Relaxed structures from a DFT study of Pt(MeCp)Me3 adsorbed on amorphous Si3N4 with 4.3 NH2 and 4.3 NH per nm²

They can include metastable forms and reference structures, such as a clean host or a free molecule. Learned potentials proposed many of the starting structures, and made any amorphous part.

A slab (C9H44N46PtSi31), relaxed in r2SCAN+rVV10 with the first 39 atoms held:
131
Lattice="10.7284 0 0 0.5929 10.8538 0 0 0 30" pbc="T T F"
H 2.188 4.547 5
H 5.754 2.33 5.18
H 10.494 4.261 5.169
H 3.997 7.335 5.398
H 6.981 8.052 5.417
H 3.483 2.948 5.589
H 6.258 10.457 5.727
H 5.228 4.859 5.786
Si 1.007 4.577 5.898
H 1.956 8.568 6.009
H 10.335 1.802 6.179
N 3.734 6.919 6.282
Si 5.192 1.868 6.478
N 3.711 2.662 6.536
N 8.811 6.255 6.483
H 2.967 10.382 6.474
N 5.474 0.144 6.553
H 8.732 0.884 6.606
H 11.187 8.916 6.608
N 0.959 6.191 6.706
Si 7.428 7.49 6.714
N 8.138 0.096 6.828
Si 4.791 5.75 6.882
Si 2.231 7.385 6.867
N 10.335 8.554 7.019
N 1.193 3.546 7.276
Si 10.277 6.88 7.401
N 3.258 10.443 7.433
Si 10.619 2.415 7.501
N 6.178 6.616 7.522
Si 6.697 0.455 7.707
N 6.376 2.136 7.84
Si 2.889 3.427 7.774
Si 9.291 9.658 7.783
Si 8.696 4.95 7.914
N 7.897 8.588 7.904
N 9.094 3.269 7.985
N 3.942 4.813 8.137
N 2.371 7.853 8.543
Si 2.263 0.795 8.616
N 0.541 1.14 8.561
Si 3.484 9.26 8.628
Si 7.495 3.03 8.84
N 9.802 5.96 8.788
N 7.274 4.742 8.893
N 3.079 2.261 8.997
N 4.979 8.625 8.991
Si 6.636 8.92 9.036
Si 6.422 6.2 9.217
N 7.099 10.532 9.343
N 9.642 10.53 9.31
Si 3.916 5.096 9.822
N 3.428 10.558 9.807
Si 10.523 0.271 9.894
Si 1.964 7.07 10.098
N 7.02 7.598 10.108
N 5.01 6.281 10.247
N 2.292 5.348 10.266
N 7.784 2.461 10.461
Si 10.04 5.744 10.452
Si 8.425 10.341 10.505
Si 3.652 2.447 10.623
N 4.632 3.792 10.599
Si 4.709 7.945 10.608
N 0.966 9.68 10.591
N 10.529 4.114 10.837
N 11.111 7.056 10.756
N 3.036 7.998 11.135
N 4.74 1.268 11.243
N 10.476 1.355 11.27
Si 9.431 2.775 11.279
Si 4.377 10.706 11.263
Si 1.469 4.263 11.394
Si 10.638 8.58 11.414
N 8.963 8.864 11.355
Si 6.447 1.774 11.548
H 5.076 4.032 11.479
N 8.726 6.028 11.512
Si 7.922 7.515 11.543
N 2.221 2.695 11.579
N 5.247 9.274 11.598
Si 2.14 9.376 11.825
N 7.38 0.385 11.896
Si 1.263 1.403 12.226
H 8.581 5.33 12.233
N 2.939 10.837 12.313
H 5.852 9.147 12.402
H 7.874 10.675 12.728
N 6.19 2.84 12.858
N 8.995 3.204 12.908
N 1.626 4.993 12.948
N 0.857 8.83 12.861
H 1.344 5.961 13.025
N 7.064 7.684 13.042
H 6.881 3.489 13.197
H 6.335 7.018 13.272
H 8.536 2.456 13.418
H 5.337 2.802 13.391
H 9.837 3.431 13.43
H 3.743 7.673 13.531
H 1.286 4.456 13.736
H 0.947 8.225 13.665
N 0.781 1.842 13.83
H 7.67 7.777 13.849
H 10.736 1.291 14.184
H 4.307 10.304 14.449
H 1.538 1.757 14.5
C 4.029 7.499 14.559
H 6.01 9.876 14.633
H 3.445 5.372 14.839
H 0.726 6.573 15.033
C 5.032 9.845 15.125
H 1.799 9.999 15.104
C 3.903 6.258 15.254
C 4.665 8.436 15.441
C 0.737 7.056 16.013
H 10.689 7.823 16.04
H 5.098 10.445 16.034
C 1.789 9.73 16.161
Pt 2.608 7.851 16.365
H 0.765 9.774 16.535
C 4.436 6.415 16.556
C 4.903 7.767 16.673
H 2.404 10.431 16.732
H 0.51 6.302 16.769
H 4.486 5.657 17.323
H 5.37 8.207 17.541
C 1.938 7.988 18.311
H 0.891 8.287 18.348
H 2.046 7.015 18.791
H 2.538 8.727 18.844

A slab (C9H44N46PtSi31), relaxed in r2SCAN+rVV10 with the first 39 atoms held:
131
Lattice="10.7284 0 0 0.5929 10.8538 0 0 0 30" pbc="T T F"
H 2.188 4.547 5
H 5.754 2.33 5.18
H 10.494 4.261 5.169
H 3.997 7.335 5.398
H 6.981 8.052 5.417
H 3.483 2.948 5.589
H 6.258 10.457 5.727
H 5.228 4.859 5.786
Si 1.007 4.577 5.898
H 1.956 8.568 6.009
H 10.335 1.802 6.179
N 3.734 6.919 6.282
Si 5.192 1.868 6.478
N 3.711 2.662 6.536
N 8.811 6.255 6.483
H 2.967 10.382 6.474
N 5.474 0.144 6.553
H 8.732 0.884 6.606
H 11.187 8.916 6.608
N 0.959 6.191 6.706
Si 7.428 7.49 6.714
N 8.138 0.096 6.828
Si 4.791 5.75 6.882
Si 2.231 7.385 6.867
N 10.335 8.554 7.019
N 1.193 3.546 7.276
Si 10.277 6.88 7.401
N 3.258 10.443 7.433
Si 10.619 2.415 7.501
N 6.178 6.616 7.522
Si 6.697 0.455 7.707
N 6.376 2.136 7.84
Si 2.889 3.427 7.774
Si 9.291 9.658 7.783
Si 8.696 4.95 7.914
N 7.897 8.588 7.904
N 9.094 3.269 7.985
N 3.942 4.813 8.137
N 2.371 7.853 8.543
Si 2.264 0.795 8.616
N 0.542 1.139 8.56
Si 3.486 9.26 8.628
Si 7.495 3.03 8.838
N 9.799 5.964 8.788
N 7.274 4.742 8.893
N 3.076 2.262 9
N 4.98 8.625 8.994
Si 6.638 8.919 9.038
Si 6.422 6.201 9.218
N 7.102 10.532 9.343
N 9.645 10.53 9.309
Si 3.917 5.095 9.823
N 3.429 10.558 9.807
Si 10.525 0.271 9.894
Si 1.963 7.066 10.096
N 7.023 7.597 10.11
N 5.009 6.281 10.247
N 2.29 5.344 10.263
Si 10.034 5.744 10.45
N 7.783 2.459 10.46
Si 8.428 10.34 10.505
Si 3.651 2.449 10.626
N 4.631 3.792 10.601
Si 4.709 7.944 10.612
N 0.965 9.683 10.601
N 10.522 4.111 10.819
N 11.112 7.052 10.759
N 3.034 7.997 11.13
N 4.741 1.267 11.242
N 10.478 1.355 11.268
Si 9.432 2.775 11.274
Si 4.378 10.705 11.263
Si 1.458 4.261 11.39
Si 10.643 8.577 11.416
N 8.97 8.865 11.354
Si 6.45 1.77 11.54
H 5.091 4.019 11.477
N 8.725 6.029 11.515
Si 7.925 7.519 11.548
N 2.222 2.699 11.588
N 5.248 9.273 11.6
Si 2.146 9.374 11.825
N 7.383 0.383 11.897
Si 1.266 1.4 12.229
H 8.577 5.332 12.237
N 2.941 10.837 12.31
H 5.834 9.131 12.417
H 7.851 10.66 12.717
N 6.189 2.859 12.836
N 9.007 3.202 12.908
N 1.576 4.986 12.942
N 0.867 8.816 12.869
N 7.078 7.706 13.047
H 1.215 5.922 13.059
H 6.924 3.443 13.205
H 6.387 7.011 13.31
H 8.589 2.434 13.422
H 9.853 3.452 13.413
H 3.365 7.152 13.393
H 5.427 2.686 13.471
H 0.96 8.165 13.636
N 0.772 1.822 13.832
H 1.378 4.415 13.753
H 4.458 4.787 13.829
H 7.687 7.86 13.841
H 10.728 1.266 14.178
C 4.022 6.921 14.218
C 4.628 5.662 14.438
H 1.522 1.764 14.512
H 4.777 9.865 14.698
H 3.101 9.475 15.009
H 0.78 6.431 15.294
C 4.454 7.825 15.251
C 4.121 9.274 15.345
H 2.615 3.665 15.457
C 5.441 5.752 15.614
H 6.052 4.969 16.036
C 5.327 7.09 16.098
H 1.366 7.927 16.077
Pt 3.223 6.082 16.223
C 1.308 6.838 16.16
C 2.365 4.212 16.369
H 4.23 9.64 16.367
H 1.279 4.272 16.463
H 5.8 7.48 16.988
H 0.744 6.585 17.058
H 2.766 3.676 17.231
C 2.998 6.146 18.268
H 2.11 5.603 18.591
H 2.915 7.186 18.588
H 3.878 5.691 18.727

A slab (C9H44N46PtSi31), relaxed in r2SCAN+rVV10 with the first 39 atoms held:
131
Lattice="10.7284 0 0 0.5929 10.8538 0 0 0 30" pbc="T T F"
H 2.188 4.547 5
H 5.754 2.33 5.18
H 10.494 4.261 5.169
H 3.997 7.335 5.398
H 6.981 8.052 5.417
H 3.483 2.948 5.589
H 6.258 10.457 5.727
H 5.228 4.859 5.786
Si 1.007 4.577 5.898
H 1.956 8.568 6.009
H 10.335 1.802 6.179
N 3.734 6.919 6.282
Si 5.192 1.868 6.478
N 3.711 2.662 6.536
N 8.811 6.255 6.483
H 2.967 10.382 6.474
N 5.474 0.144 6.553
H 8.732 0.884 6.606
H 11.187 8.916 6.608
N 0.959 6.191 6.706
Si 7.428 7.49 6.714
N 8.138 0.096 6.828
Si 4.791 5.75 6.882
Si 2.231 7.385 6.867
N 10.335 8.554 7.019
N 1.193 3.546 7.276
Si 10.277 6.88 7.401
N 3.258 10.443 7.433
Si 10.619 2.415 7.501
N 6.178 6.616 7.522
Si 6.697 0.455 7.707
N 6.376 2.136 7.84
Si 2.889 3.427 7.774
Si 9.291 9.658 7.783
Si 8.696 4.95 7.914
N 7.897 8.588 7.904
N 9.094 3.269 7.985
N 3.942 4.813 8.137
N 2.371 7.853 8.543
Si 2.261 0.795 8.616
N 0.54 1.139 8.561
Si 3.484 9.26 8.628
Si 7.496 3.029 8.838
N 9.801 5.961 8.789
N 7.274 4.741 8.893
N 3.078 2.26 8.996
N 4.979 8.626 8.996
Si 6.638 8.918 9.038
Si 6.423 6.199 9.217
N 7.1 10.531 9.343
N 9.642 10.525 9.313
Si 3.917 5.097 9.822
N 3.426 10.558 9.808
Si 10.523 0.27 9.895
Si 1.961 7.068 10.097
N 7.028 7.593 10.104
N 5.01 6.283 10.249
N 2.29 5.346 10.262
N 7.787 2.457 10.458
Si 10.037 5.744 10.452
Si 8.424 10.337 10.508
Si 3.654 2.447 10.621
N 4.63 3.793 10.598
Si 4.704 7.945 10.611
N 0.965 9.68 10.596
N 10.526 4.112 10.829
N 11.11 7.055 10.759
N 3.033 7.994 11.136
N 4.741 1.268 11.239
N 10.479 1.353 11.271
Si 9.433 2.773 11.277
Si 4.377 10.706 11.263
Si 1.465 4.261 11.389
Si 10.637 8.579 11.418
N 8.961 8.862 11.364
Si 6.45 1.769 11.539
H 5.09 4.019 11.474
N 8.729 6.029 11.519
Si 7.917 7.512 11.547
N 2.223 2.695 11.579
N 5.255 9.276 11.591
Si 2.142 9.374 11.824
N 7.383 0.384 11.898
Si 1.268 1.401 12.226
H 8.576 5.326 12.233
N 2.941 10.834 12.315
H 5.78 9.131 12.448
H 7.847 10.663 12.718
N 6.194 2.858 12.831
N 9.002 3.2 12.91
N 1.613 4.984 12.944
N 0.862 8.824 12.865
H 1.295 5.937 13.049
N 7.037 7.661 13.037
H 6.922 3.456 13.189
H 6.301 6.992 13.23
H 8.574 2.435 13.421
H 5.388 2.761 13.424
H 9.846 3.444 13.42
H 3.267 7.204 13.523
H 0.949 8.179 13.636
H 1.333 4.428 13.741
N 0.787 1.847 13.829
H 7.62 7.741 13.861
H 4.162 4.774 14.083
H 10.754 1.292 14.2
H 1.55 1.813 14.496
H 5.805 5.18 14.612
C 3.545 7.38 14.553
H 10.782 6.501 14.827
C 4.758 5.13 14.927
H 2.786 9.451 14.972
C 3.301 8.568 15.322
C 4.275 6.47 15.363
H 10.754 8.1 15.624
H 2.207 4.272 15.722
H 4.701 4.4 15.737
C 10.96 7.036 15.765
Pt 2.191 6.796 16.379
H 0.657 4.615 16.527
H 10.268 6.645 16.512
C 1.733 4.796 16.556
C 4.465 7.076 16.643
C 3.872 8.38 16.601
H 3.844 9.086 17.417
H 2.132 4.411 17.496
H 5.004 6.645 17.474
C 1.397 6.98 18.272
H 0.924 7.958 18.373
H 0.659 6.205 18.471
H 2.211 6.89 18.994

A slab (C9H44N46PtSi31), relaxed in r2SCAN+rVV10 with the first 39 atoms held:
131
Lattice="10.7284 0 0 0.5929 10.8538 0 0 0 30" pbc="T T F"
H 2.188 4.547 5
H 5.754 2.33 5.18
H 10.494 4.261 5.169
H 3.997 7.335 5.398
H 6.981 8.052 5.417
H 3.483 2.948 5.589
H 6.258 10.457 5.727
H 5.228 4.859 5.786
Si 1.007 4.577 5.898
H 1.956 8.568 6.009
H 10.335 1.802 6.179
N 3.734 6.919 6.282
Si 5.192 1.868 6.478
N 3.711 2.662 6.536
N 8.811 6.255 6.483
H 2.967 10.382 6.474
N 5.474 0.144 6.553
H 8.732 0.884 6.606
H 11.187 8.916 6.608
N 0.959 6.191 6.706
Si 7.428 7.49 6.714
N 8.138 0.096 6.828
Si 4.791 5.75 6.882
Si 2.231 7.385 6.867
N 10.335 8.554 7.019
N 1.193 3.546 7.276
Si 10.277 6.88 7.401
N 3.258 10.443 7.433
Si 10.619 2.415 7.501
N 6.178 6.616 7.522
Si 6.697 0.455 7.707
N 6.376 2.136 7.84
Si 2.889 3.427 7.774
Si 9.291 9.658 7.783
Si 8.696 4.95 7.914
N 7.897 8.588 7.904
N 9.094 3.269 7.985
N 3.942 4.813 8.137
N 2.371 7.853 8.543
Si 2.264 0.795 8.617
N 0.542 1.139 8.56
Si 3.486 9.26 8.629
Si 7.495 3.029 8.838
N 9.8 5.963 8.787
N 7.274 4.741 8.893
N 3.075 2.263 9.001
N 4.98 8.624 8.999
Si 6.638 8.918 9.039
Si 6.423 6.2 9.218
N 7.102 10.531 9.342
N 9.646 10.53 9.308
Si 3.917 5.096 9.822
N 3.429 10.558 9.808
Si 10.526 0.271 9.894
Si 1.965 7.066 10.098
N 7.027 7.594 10.107
N 5.011 6.28 10.248
N 2.29 5.342 10.263
Si 10.036 5.743 10.448
N 7.784 2.457 10.458
Si 8.429 10.342 10.503
Si 3.651 2.447 10.627
N 4.63 3.792 10.598
Si 4.707 7.942 10.617
N 0.968 9.682 10.6
N 10.524 4.109 10.816
N 11.112 7.051 10.758
N 3.034 7.993 11.139
N 4.74 1.267 11.243
N 10.478 1.355 11.268
Si 9.431 2.774 11.273
N 8.971 8.866 11.349
Si 4.378 10.704 11.266
Si 1.457 4.26 11.388
Si 10.642 8.577 11.412
Si 6.449 1.768 11.54
H 5.114 4.02 11.459
N 8.724 6.026 11.51
Si 7.929 7.519 11.543
N 2.223 2.698 11.592
N 5.252 9.274 11.598
Si 2.145 9.372 11.828
N 7.384 0.383 11.896
Si 1.264 1.398 12.231
H 8.59 5.335 12.241
N 2.942 10.833 12.316
H 5.813 9.128 12.433
H 7.848 10.66 12.715
N 6.197 2.848 12.842
N 9.001 3.212 12.903
N 1.575 4.988 12.94
N 0.86 8.817 12.868
N 7.092 7.71 13.044
H 1.232 5.93 13.055
H 6.893 3.502 13.163
H 6.426 6.999 13.326
H 8.549 2.462 13.415
H 5.361 2.794 13.399
H 9.85 3.437 13.415
H 4.207 5.074 13.391
H 0.947 8.167 13.636
N 0.757 1.819 13.829
H 1.385 4.419 13.753
H 3.396 7.555 13.801
H 7.7 7.909 13.828
H 10.709 1.261 14.163
C 4.573 5.718 14.177
C 4.122 7.039 14.409
H 1.497 1.763 14.518
H 2.911 3.399 15.234
C 5.533 5.4 15.2
H 6.076 4.473 15.308
H 0.969 6.111 15.44
C 4.79 7.549 15.567
C 5.676 6.535 16.046
H 4.686 8.542 15.978
C 2.679 3.842 16.206
Pt 3.462 5.748 16.201
H 1.597 3.851 16.345
C 1.523 6.43 16.326
H 1.541 7.521 16.372
H 7.547 7.099 16.907
H 3.136 3.242 16.994
H 1.018 6.046 17.211
C 6.598 6.647 17.211
H 6.822 5.668 17.634
H 6.172 7.271 17.997
C 3.38 5.608 18.252
H 2.521 5.026 18.587
H 4.293 5.118 18.599
H 3.32 6.611 18.678

A slab (C9H44N46PtSi31), relaxed in r2SCAN+rVV10 with the first 39 atoms held:
131
Lattice="10.7284 0 0 0.5929 10.8538 0 0 0 30" pbc="T T F"
H 2.188 4.547 5
H 5.754 2.33 5.18
H 10.494 4.261 5.169
H 3.997 7.335 5.398
H 6.981 8.052 5.417
H 3.483 2.948 5.589
H 6.258 10.457 5.727
H 5.228 4.859 5.786
Si 1.007 4.577 5.898
H 1.956 8.568 6.009
H 10.335 1.802 6.179
N 3.734 6.919 6.282
Si 5.192 1.868 6.478
N 3.711 2.662 6.536
N 8.811 6.255 6.483
H 2.967 10.382 6.474
N 5.474 0.144 6.553
H 8.732 0.884 6.606
H 11.187 8.916 6.608
N 0.959 6.191 6.706
Si 7.428 7.49 6.714
N 8.138 0.096 6.828
Si 4.791 5.75 6.882
Si 2.231 7.385 6.867
N 10.335 8.554 7.019
N 1.193 3.546 7.276
Si 10.277 6.88 7.401
N 3.258 10.443 7.433
Si 10.619 2.415 7.501
N 6.178 6.616 7.522
Si 6.697 0.455 7.707
N 6.376 2.136 7.84
Si 2.889 3.427 7.774
Si 9.291 9.658 7.783
Si 8.696 4.95 7.914
N 7.897 8.588 7.904
N 9.094 3.269 7.985
N 3.942 4.813 8.137
N 2.371 7.853 8.543
N 0.542 1.134 8.548
Si 2.264 0.795 8.615
Si 3.49 9.261 8.629
Si 7.496 3.03 8.835
N 9.806 5.957 8.787
N 7.275 4.742 8.892
N 3.063 2.27 9.009
N 4.985 8.627 8.995
Si 6.641 8.921 9.041
Si 6.429 6.204 9.217
N 7.105 10.534 9.343
N 9.647 10.524 9.31
Si 3.929 5.097 9.825
N 3.436 10.561 9.803
Si 10.532 0.264 9.884
Si 1.972 7.082 10.106
N 7.033 7.598 10.108
N 5.015 6.288 10.24
N 2.319 5.356 10.335
N 7.792 2.451 10.447
Si 10.034 5.748 10.449
Si 8.43 10.339 10.509
Si 3.659 2.46 10.627
N 4.654 3.792 10.585
Si 4.714 7.95 10.615
N 0.975 9.679 10.589
N 10.526 4.115 10.843
N 0.386 7.056 10.757
N 3.044 8.009 11.132
N 4.743 1.276 11.238
N 10.504 1.357 11.247
Si 9.431 2.755 11.268
Si 4.385 10.713 11.261
Si 1.448 4.265 11.412
Si 10.649 8.585 11.421
N 8.973 8.865 11.365
Si 6.452 1.775 11.538
H 5.127 4.011 11.457
N 8.723 6.025 11.507
N 2.242 2.735 11.62
Si 7.924 7.517 11.553
N 5.264 9.284 11.591
Si 2.155 9.386 11.823
N 7.383 0.386 11.896
Si 1.276 1.412 12.229
H 8.599 5.338 12.243
N 2.948 10.852 12.302
H 5.805 9.141 12.438
H 3.999 5.603 12.732
H 7.857 10.672 12.723
N 6.196 2.874 12.816
H 1.192 6.077 12.773
N 8.981 3.132 12.898
N 0.885 8.828 12.861
N 1.314 5.09 13.011
N 7.051 7.668 13.04
H 6.914 3.488 13.167
H 6.326 6.987 13.236
H 8.472 2.372 13.337
H 5.385 2.796 13.406
H 0.42 4.848 13.446
H 9.823 3.241 13.459
H 0.998 8.177 13.625
N 0.751 1.867 13.801
C 4.109 5.96 13.756
H 4.103 7.054 13.761
H 3.393 3.149 13.912
H 7.634 7.753 13.864
H 0.07 1.244 14.217
H 5.052 5.593 14.171
H 9.92 7.646 14.447
H 1.498 2.019 14.466
H 8.701 5.27 14.564
C 3.487 3.593 14.905
Pt 2.514 5.382 14.918
C 10.251 6.794 15.026
C 9.602 5.548 15.094
H 4.535 3.697 15.191
H 9.223 2.876 15.727
H 2.984 2.979 15.658
C 0.684 6.747 15.822
C 10.332 4.706 15.945
H 1.262 7.604 16.142
H 4.639 6.059 16.317
C 9.937 3.345 16.407
C 0.744 5.424 16.403
H 10.801 2.684 16.51
C 3.608 5.82 16.583
H 3.17 6.678 17.099
H 3.618 4.972 17.273
H 1.265 5.173 17.316
H 9.458 3.397 17.39
